Relaxed structures from a DFT study of gaseous BCl2(NMe2); name: dichloro(dimethylamino)borane

They can include metastable forms and fragments. An ion may have rearranged or come apart. Learned potentials proposed many of the starting structures.

The cation of BCl2(NMe2) (1 B, 2 C, 2 Cl, 6 H and 1 N atoms, charge +1, doublet), relaxed in ωB97X-D3(BJ):
12
pbc="F F F"
B -0.914 -0.062 -1.316
Cl -0.112 -0.144 -2.822
Cl -2.608 -0.041 -1.092
C -0.524 -0.504 1.197
N -0.048 -0.004 -0.069
C 1.281 0.556 -0.108
H -1.276 -1.278 1.05
H -0.999 0.338 1.725
H 0.317 -0.855 1.796
H 1.979 -0.271 -0.317
H 1.372 1.285 -0.91
H 1.532 0.98 0.865

The anion of BCl2(NMe2) (1 B, 2 C, 2 Cl, 6 H and 1 N atoms, charge -1, doublet), relaxed in ωB97X-D3(BJ):
12
pbc="F F F"
B -0.725 -0.482 -1.272
Cl -0.167 0.235 -2.914
Cl -2.598 -0.586 -1.215
C -0.584 -0.224 1.207
N -0.139 0.207 -0.098
C 1.29 0.42 -0.102
H -1.669 -0.327 1.223
H -0.291 0.514 1.967
H -0.145 -1.198 1.499
H 1.613 0.808 -1.067
H 1.563 1.146 0.676
H 1.853 -0.513 0.097
